Relaxed structures from a DFT study of the Si vacancy on Ca-terminated CrB-type CaSi(010)

They can include metastable forms and reference structures, such as a clean host or a free molecule. Learned potentials proposed many of the starting structures, and made any amorphous part.

A slab (Ca32Si31), relaxed in r2SCAN with the first 16 atoms held:
63
Lattice="7.802 -9.0873 0 7.802 9.0873 0 0 0 23" pbc="T T F"
Ca 6.827 -6.815 6.5
Ca 2.926 -2.272 6.5
Ca 6.827 -2.272 6.5
Ca 10.728 -2.272 6.5
Ca 2.926 2.272 6.5
Ca 6.827 2.272 6.5
Ca 10.728 2.272 6.5
Ca 6.827 6.815 6.5
Si 4.876 -4.544 7.246
Si 8.777 -4.544 7.246
Si 0.975 0 7.246
Si 4.876 0 7.246
Si 8.777 0 7.246
Si 12.678 0 7.246
Si 4.876 4.544 7.246
Si 8.777 4.544 7.246
Si 6.822 -4.542 8.697
Si 10.728 -4.548 8.71
Si 2.926 0.005 8.709
Si 6.832 -0.002 8.697
Si 10.728 -0.004 8.705
Si 14.624 -0.002 8.697
Si 6.832 4.546 8.697
Si 10.728 4.548 8.705
Ca 8.775 2.272 9.449
Ca 12.68 2.272 9.449
Ca 8.757 -6.815 9.471
Ca 4.873 -2.262 9.455
Ca 8.78 -2.281 9.454
Ca 12.675 -2.281 9.455
Ca 4.896 2.272 9.471
Ca 8.78 6.825 9.455
Ca 6.822 -4.572 11.832
Ca 6.832 0.028 11.831
Ca 10.728 -0.014 11.826
Ca 14.624 0.029 11.833
Ca 6.832 4.515 11.832
Ca 10.728 4.558 11.826
Ca 10.727 -4.641 11.871
Ca 2.926 0.098 11.87
Si 8.711 -6.815 12.595
Si 4.872 -2.26 12.589
Si 8.782 -2.283 12.588
Si 12.674 -2.284 12.589
Si 4.943 2.271 12.593
Si 8.832 2.272 12.593
Si 12.625 2.272 12.594
Si 8.782 6.827 12.588
Si 6.756 -6.815 14.024
Si 6.897 2.272 14.022
Si 6.827 -2.271 14.07
Si 10.727 -2.35 14.083
Si 2.926 -2.193 14.083
Si 10.728 2.272 14.078
Si 6.827 6.815 14.071
Ca 4.867 -4.535 14.739
Ca 8.787 -0.008 14.739
Ca 12.668 -0.008 14.74
Ca 8.787 4.551 14.739
Ca 8.722 -4.62 14.754
Ca 0.92 0.078 14.751
Ca 4.932 0.077 14.754
Ca 4.932 4.466 14.752

A slab (Ca32Si31), relaxed in r2SCAN with the first 16 atoms held:
63
Lattice="7.802 -9.0873 0 7.802 9.0873 0 0 0 23" pbc="T T F"
Ca 6.827 -6.815 6.5
Ca 2.926 -2.272 6.5
Ca 6.827 -2.272 6.5
Ca 10.728 -2.272 6.5
Ca 2.926 2.272 6.5
Ca 6.827 2.272 6.5
Ca 10.728 2.272 6.5
Ca 6.827 6.815 6.5
Si 4.876 -4.544 7.246
Si 8.777 -4.544 7.246
Si 0.975 0 7.246
Si 4.876 0 7.246
Si 8.777 0 7.246
Si 12.678 0 7.246
Si 4.876 4.544 7.246
Si 8.777 4.544 7.246
Si 6.824 -4.544 8.732
Si 10.727 -4.544 8.66
Si 2.912 0.01 8.718
Si 6.839 -0.028 8.703
Si 10.714 -0.01 8.718
Si 14.641 0.027 8.703
Si 6.836 4.544 8.687
Si 10.717 4.544 8.702
Ca 12.72 -2.239 9.442
Ca 4.919 2.239 9.442
Ca 8.764 -6.785 9.473
Ca 4.859 -2.274 9.474
Ca 8.764 -2.303 9.473
Ca 8.762 2.245 9.461
Ca 12.661 2.274 9.473
Ca 8.762 6.842 9.461
Ca 10.919 -4.544 11.606
Ca 6.836 4.543 11.786
Ca 10.672 4.544 11.801
Ca 6.822 -0.089 11.873
Ca 10.681 -0.128 11.898
Ca 2.879 0.128 11.899
Ca 14.623 0.088 11.873
Ca 6.868 -4.544 12.04
Si 12.745 -2.22 12.488
Si 4.944 2.219 12.488
Si 4.766 -2.271 12.622
Si 8.767 2.214 12.579
Si 12.568 2.271 12.622
Si 8.767 6.874 12.579
Si 8.814 -2.455 13.047
Si 8.816 -6.63 13.053
Si 6.809 2.273 13.989
Si 6.808 6.812 13.989
Si 9.742 -4.54 14.05
Si 2.84 -2.193 14.08
Si 10.642 2.192 14.08
Si 6.631 -6.811 14.169
Si 6.631 -2.279 14.169
Ca 4.8 4.542 14.558
Ca 4.598 -4.544 14.721
Ca 12.645 -0.07 14.711
Ca 4.843 0.069 14.711
Ca 8.683 4.543 14.713
Ca 0.811 -0.029 14.834
Ca 8.614 0.028 14.833
Ca 7.741 -4.547 15.838
